Relaxed surfaces of La3LiSiS7 (P63)

Miller indices refer to the conventional cell with roughly a = 10.3 Å, c = 5.8 Å. A slab's termination, or an adsorbate's site, needn't be the most stable one. Unless it was free, the lattice is the bulk crystal's, which may come from another functional.

A (10-10) slab (12 La, 4 Li, 28 S and 4 Si atoms), relaxed in r2SCAN+rVV10:
48
Lattice="5.7646 0 0 0 10.3331 0 0 0 33.0904" pbc="T T F"
S 1.142 3.537 7.856
S 1.226 7.009 8.387
La 0.082 9.592 9.022
Si 0.477 5.11 9.06
S 4.152 5.163 9.259
S 2.923 9.954 9.528
La 2.826 2.635 9.943
S 5.696 1.577 10.634
La 2.872 7.221 10.877
S 1.285 4.844 11.08
S 5.719 8.286 11.372
Li 4.292 0.036 12.09
Li 1.366 0.045 12.154
S 2.807 2.066 12.774
La 5.759 3.079 13.137
S 4.178 5.532 13.114
S 2.816 8.684 13.433
S 5.695 0.41 14.249
La 0.024 7.844 14.192
S 1.287 5.164 15.068
Si 3.383 5.174 15.055
La 2.89 0.583 15.263
S 4.186 3.312 15.72
S 4.184 6.692 16.333
S 1.302 8.808 16.757
S 1.304 1.855 17.37
La 0.007 4.583 17.827
S 4.169 0.002 18.023
Si 0.5 10.325 18.035
S 2.813 4.757 18.842
La 2.906 7.655 18.899
S 5.698 6.815 19.658
La 2.877 2.088 19.954
S 1.296 9.968 19.976
S 5.689 3.1 20.317
Li 4.248 5.121 20.937
Li 1.41 5.131 21
S 2.836 7.214 21.718
S 4.167 0.323 22.01
La 5.755 8.279 22.213
S 2.813 3.589 22.457
La 5.708 2.532 23.147
S 0.041 5.546 23.562
S 1.27 0.004 23.832
Si 3.359 0.057 24.03
La 2.964 5.907 24.068
S 4.108 8.491 24.703
S 4.024 1.629 25.234

A (10-10) slab (12 La, 4 Li, 28 S and 4 Si atoms), relaxed in r2SCAN+rVV10:
48
Lattice="5.7646 0 0 0 10.3331 0 0 0 33.5375" pbc="T T F"
Li 1.746 0.08 8.083
S 2.605 2.208 8.581
S 4.234 5.501 8.858
La 5.71 3.036 9.184
S 2.682 8.583 9.216
S 5.64 0.335 9.87
La 0.002 7.829 9.966
S 1.315 5.171 10.838
Si 3.423 5.166 10.791
La 2.862 0.51 10.946
S 4.148 3.295 11.573
S 4.194 6.68 12.093
S 1.265 8.802 12.512
S 1.28 1.846 13.064
La 0.028 4.606 13.59
Si 0.473 0.002 13.773
S 4.144 10.33 13.765
S 2.809 4.78 14.619
La 2.884 7.667 14.681
S 5.688 6.853 15.358
La 2.886 2.103 15.638
S 1.274 10.002 15.728
S 5.69 3.077 16.023
Li 1.405 5.169 16.774
Li 4.287 5.164 16.763
S 2.808 7.256 17.514
S 4.156 0.331 17.81
La 0.003 8.231 17.899
S 2.806 3.48 18.179
La 0.001 2.666 18.857
S 5.692 5.553 18.918
S 1.262 0.003 19.772
Si 3.356 10.332 19.764
La 2.911 5.727 19.948
S 4.162 8.488 20.474
S 4.147 1.531 21.025
S 1.312 3.653 21.444
S 1.266 7.038 21.964
La 5.745 9.823 22.592
Si 0.54 5.167 22.747
S 4.197 5.162 22.699
La 2.885 2.504 23.571
S 2.758 9.998 23.667
S 5.564 1.75 24.322
La 2.828 7.297 24.354
S 1.352 4.832 24.679
S 5.487 8.126 24.957
Li 4.628 10.253 25.455

A (10-10) slab (18 La, 6 Li, 42 S and 6 Si atoms), relaxed in r2SCAN+rVV10 with the first 28 atoms held:
72
Lattice="5.7646 0 0 0 10.3331 0 0 0 42.0392" pbc="T T F"
S 4.171 3.307 15.738
S 4.171 6.689 16.322
S 1.288 8.811 16.769
S 1.288 1.859 17.352
La 0.003 4.6 17.817
Si 0.491 0 18.037
S 4.16 0 18.037
S 2.804 4.771 18.852
La 2.885 7.657 18.927
S 5.686 6.846 19.594
La 2.885 2.109 19.909
S 1.288 9.996 19.989
S 5.686 3.092 20.278
Li 1.4 5.167 21.02
Li 4.282 5.167 21.02
S 2.804 7.241 21.761
S 4.171 0.337 22.05
La 0.003 8.224 22.13
S 2.804 3.487 22.445
La 0.003 2.676 23.112
S 5.686 5.562 23.187
S 1.277 0 24.003
Si 3.374 0 24.003
La 2.885 5.733 24.223
S 4.171 8.474 24.687
S 4.171 1.522 25.27
S 1.288 3.644 25.718
S 1.288 7.026 26.301
S 1.131 3.523 7.862
S 1.213 6.997 8.392
La 0.073 9.584 9.025
Si 0.465 5.096 9.066
S 4.141 5.15 9.263
S 2.915 9.943 9.53
La 2.815 2.622 9.949
S 5.687 1.567 10.642
La 2.862 7.209 10.878
S 1.274 4.832 11.085
S 5.708 8.276 11.373
Li 4.28 0.024 12.092
Li 1.357 0.036 12.162
S 2.798 2.057 12.781
La 5.748 3.068 13.144
S 4.169 5.518 13.112
S 2.805 8.674 13.434
La 0.014 7.834 14.191
S 5.685 0.399 14.252
S 1.276 5.158 15.061
Si 3.372 5.166 15.053
La 2.882 0.572 15.265
La 0 9.761 26.774
Si 0.49 5.167 26.986
S 4.158 5.176 26.978
La 2.896 2.499 27.848
S 2.802 9.934 27.787
S 5.688 1.659 28.605
S 1.287 4.815 28.928
La 2.865 7.265 28.895
S 5.68 8.276 29.258
Li 1.398 10.31 29.947
Li 4.239 10.297 29.878
S 2.826 2.057 30.666
S 4.157 5.501 30.954
La 5.744 3.124 31.161
S 2.804 8.766 31.397
La 5.698 7.711 32.09
S 0.032 0.39 32.509
S 1.258 5.183 32.776
La 2.955 0.749 33.014
Si 3.348 5.237 32.973
S 4.095 3.337 33.647
S 4.013 6.81 34.177
